Relaxed surfaces of BeCN2 (Pc)

Miller indices refer to the conventional cell with roughly a = 3.0 Å, b = 4.5 Å, c = 8.5 Å, beta = 90.5°. A slab's termination, or an adsorbate's site, needn't be the most stable one. Unless it was free, the lattice is the bulk crystal's, which may come from another functional.

A (100) slab (16 Be, 16 C and 32 N atoms), relaxed in r2SCAN with the first 32 atoms held:
64
Lattice="4.6243 0 0 0 8.4846 0 0 0 23.6568" pbc="T T F"
N 1.272 2.301 9.637
N 3.353 6.543 9.637
Be 1.521 0.676 9.661
Be 3.104 4.919 9.661
C 0.151 2.822 10.093
N 4.597 4.217 10.118
C 4.473 7.065 10.093
N 0.027 8.459 10.118
C 3.639 0.735 10.601
N 3.723 2.125 10.609
C 0.985 4.977 10.601
N 0.902 6.368 10.609
N 2.48 0.232 11.066
Be 2.187 2.816 11.093
N 2.144 4.475 11.066
Be 2.437 7.059 11.093
Be 1.521 0.662 12.588
N 1.272 2.286 12.564
Be 3.104 4.904 12.588
N 3.353 6.529 12.564
C 0.151 2.808 13.02
N 4.597 4.202 13.045
C 4.473 7.05 13.02
N 0.027 8.444 13.045
C 3.639 0.72 13.528
N 3.723 2.11 13.536
C 0.985 4.963 13.528
N 0.902 6.353 13.536
N 2.48 0.217 13.993
Be 2.187 2.802 14.02
N 2.144 4.46 13.993
Be 2.437 7.044 14.02
N 1.239 2.297 6.769
N 3.385 6.539 6.769
Be 1.337 0.768 7.07
C 0.134 2.831 7.142
Be 3.287 5.01 7.07
C 4.49 7.073 7.142
N 0.025 4.24 7.172
N 4.6 8.482 7.172
C 3.587 0.774 7.62
N 3.662 2.15 7.62
C 1.037 5.017 7.62
N 0.963 6.392 7.62
N 2.447 0.241 8.111
Be 2.174 2.843 8.087
N 2.177 4.483 8.111
Be 2.45 7.085 8.087
N 1.318 2.269 15.53
N 3.306 6.512 15.53
Be 1.56 0.651 15.594
Be 3.065 4.893 15.594
C 0.18 2.78 15.981
N 4.549 4.154 15.991
C 4.445 7.022 15.981
N 0.075 8.397 15.991
C 3.692 0.663 16.484
N 3.799 2.065 16.501
C 0.933 4.905 16.484
N 0.826 6.307 16.501
Be 2.374 2.876 16.657
Be 2.251 7.118 16.657
N 2.551 0.183 16.919
N 2.073 4.425 16.919

A (010) slab (12 Be, 12 C and 24 N atoms), relaxed in r2SCAN:
48
Lattice="2.927 0 0 0.043 8.4845 0 0 0 27.3467" pbc="T T F"
N 1.89 4.919 5.751
C 1.999 5.567 6.709
N 0.972 1.988 7.567
N 2.101 6.172 7.897
C 0.928 3.072 8.045
Be 2.034 7.662 8.402
Be 0.616 5.659 8.687
N 0.888 4.017 8.919
Be 0.88 1.332 9.143
N 0.613 8.196 9.155
Be 2.397 3.589 9.842
N 2.323 1.927 10.056
N 0.182 6.326 10.411
C 0.191 7.699 10.361
C 2.722 1.404 11.194
N 2.762 4.243 11.343
N 2.67 0.003 11.38
C 2.679 5.629 11.505
N 0.315 2.086 12.255
C 0.307 3.477 12.353
N 2.25 6.155 12.637
Be 2.271 7.781 12.88
N 0.751 3.976 13.52
Be 0.773 5.633 13.553
Be 0.752 1.391 13.794
N 0.772 8.218 13.826
Be 2.25 3.539 14.467
N 2.229 1.912 14.71
C 0.328 7.719 14.994
N 0.336 6.328 15.092
C 2.658 1.387 15.842
N 2.74 0.001 16.004
N 2.692 4.245 15.967
C 2.744 5.646 16.153
N 0.16 2.083 16.935
C 0.169 3.457 16.986
N 2.344 6.169 17.291
Be 2.418 7.832 17.505
N 0.592 3.954 18.191
Be 0.902 5.575 18.203
N 0.909 8.259 18.427
Be 0.595 1.416 18.66
Be 2.012 3.42 18.945
C 0.95 7.315 19.302
N 2.079 1.93 19.45
N 0.993 6.231 19.779
C 1.977 1.325 20.638
N 1.869 0.677 21.596

A (101) slab (16 Be, 16 C and 32 N atoms), relaxed in r2SCAN with the first 24 atoms held:
64
Lattice="4.6243 0 0 0 8.9893 0 0 0 24.4579" pbc="T T F"
C 3.639 7.7 10.38
C 0.151 0.849 10.58
N 2.48 7.073 10.657
N 3.723 0.022 10.841
Be 3.104 2.972 10.854
N 4.597 2.16 11.057
N 3.353 4.516 11.36
Be 2.187 0.518 11.523
C 0.985 2.722 11.762
N 2.144 2.095 12.038
C 4.473 4.86 11.962
N 0.902 4.033 12.223
Be 1.521 6.983 12.235
N 0.027 6.171 12.439
N 1.272 8.527 12.742
Be 2.437 4.529 12.905
C 3.639 6.733 13.143
C 0.151 8.871 13.343
N 2.48 6.106 13.419
Be 3.104 2.005 13.617
N 3.723 8.044 13.604
N 4.597 1.193 13.82
N 3.353 3.549 14.123
Be 2.187 8.54 14.286
N 4.24 7.985 6.901
Be 1.023 8.701 7.051
N 1.073 1.311 7.25
Be 3.244 6.822 7.576
C 3.379 8.733 7.555
C 0.014 1.761 7.797
N 2.21 8.008 7.887
N 3.503 1.03 8.038
N 4.615 3.126 8.285
Be 3.281 3.915 8.428
N 3.468 5.501 8.533
Be 2.059 1.496 8.673
C 1.02 3.698 8.931
N 2.16 3.057 9.194
C 4.579 5.845 9.196
N 0.986 5.013 9.418
Be 1.502 7.954 9.489
N 0.05 7.138 9.682
N 1.264 0.513 9.973
Be 2.468 5.505 10.205
C 0.975 1.748 14.552
C 4.463 3.884 14.748
N 2.14 1.124 14.808
N 0.876 3.041 15.027
Be 1.522 5.997 15.11
N 0.065 5.175 15.221
N 1.291 7.573 15.499
Be 2.335 3.641 15.734
C 3.664 5.752 15.898
N 2.521 5.196 16.148
C 0.146 7.917 16.086
N 3.776 7.071 16.353
Be 2.933 0.996 16.451
N 4.494 0.205 16.557
Be 2.339 7.757 16.792
N 3.125 2.727 16.92
C 0.845 0.698 17.388
C 4.113 2.415 17.519
N 2.011 0.141 17.56
N 0.506 1.903 18.021

A (102) slab (20 Be, 20 C and 40 N atoms), relaxed in r2SCAN with the first 26 atoms held:
80
Lattice="4.6243 0 0 0 10.3325 0 0 0 24.6578" pbc="T T F"
N 0.902 3.459 10.737
C 4.473 4.326 10.707
N 3.723 8.626 10.737
C 0.151 9.493 10.707
N 4.597 0.295 11.517
Be 3.104 1.132 11.538
Be 2.437 3.755 11.527
N 0.027 5.461 11.517
Be 1.521 6.299 11.538
Be 2.187 8.921 11.527
C 0.985 0.648 12.346
C 3.639 5.815 12.346
N 3.353 2.485 12.439
N 2.48 5.136 12.445
N 1.272 7.651 12.439
N 2.144 10.303 12.445
N 0.902 1.789 13.141
C 4.473 2.656 13.11
N 3.723 6.955 13.141
C 0.151 7.822 13.11
Be 2.437 2.085 13.931
N 0.027 3.791 13.921
Be 1.521 4.628 13.942
Be 2.187 7.251 13.931
N 4.597 8.957 13.921
Be 3.104 9.794 13.942
N 0.381 3.548 6.667
N 4.243 8.714 6.667
Be 1.335 2.193 7.012
Be 3.608 4.21 6.991
Be 3.29 7.359 7.012
Be 1.016 9.376 6.991
N 0.975 0.643 7.475
C 1.262 4.068 7.484
N 3.649 5.809 7.475
C 3.362 9.235 7.484
N 2.423 3.287 7.59
N 2.201 8.454 7.59
N 3.475 0.007 8.325
C 4.555 0.836 8.283
N 1.15 5.173 8.325
C 0.07 6.002 8.283
N 4.531 1.962 9.114
N 0.094 7.128 9.114
Be 2.075 0.246 9.208
Be 3.102 2.789 9.151
Be 2.549 5.412 9.208
Be 1.522 7.955 9.151
C 0.948 2.321 9.941
C 3.676 7.488 9.941
N 2.094 1.644 10.002
N 3.365 4.16 10.007
N 2.53 6.811 10.002
N 1.259 9.326 10.007
N 3.37 0.844 14.797
N 2.473 3.473 14.821
C 3.634 4.147 14.758
N 1.255 6.01 14.797
N 2.151 8.64 14.821
C 0.99 9.314 14.758
N 0.895 0.101 15.539
C 4.488 1.007 15.481
N 3.73 5.267 15.539
C 0.136 6.174 15.481
N 0.137 2.109 16.279
Be 1.677 2.926 16.345
N 4.488 7.275 16.279
Be 2.947 8.092 16.345
Be 2.337 0.523 16.411
Be 2.287 5.689 16.411
N 2.601 1.911 17.216
C 3.779 2.431 17.203
N 2.023 7.077 17.216
C 0.846 7.597 17.203
N 1.512 4.492 17.264
N 3.112 9.658 17.264
C 0.535 4.036 17.775
C 4.089 9.202 17.775
N 4.148 3.41 18.133
N 0.476 8.577 18.133
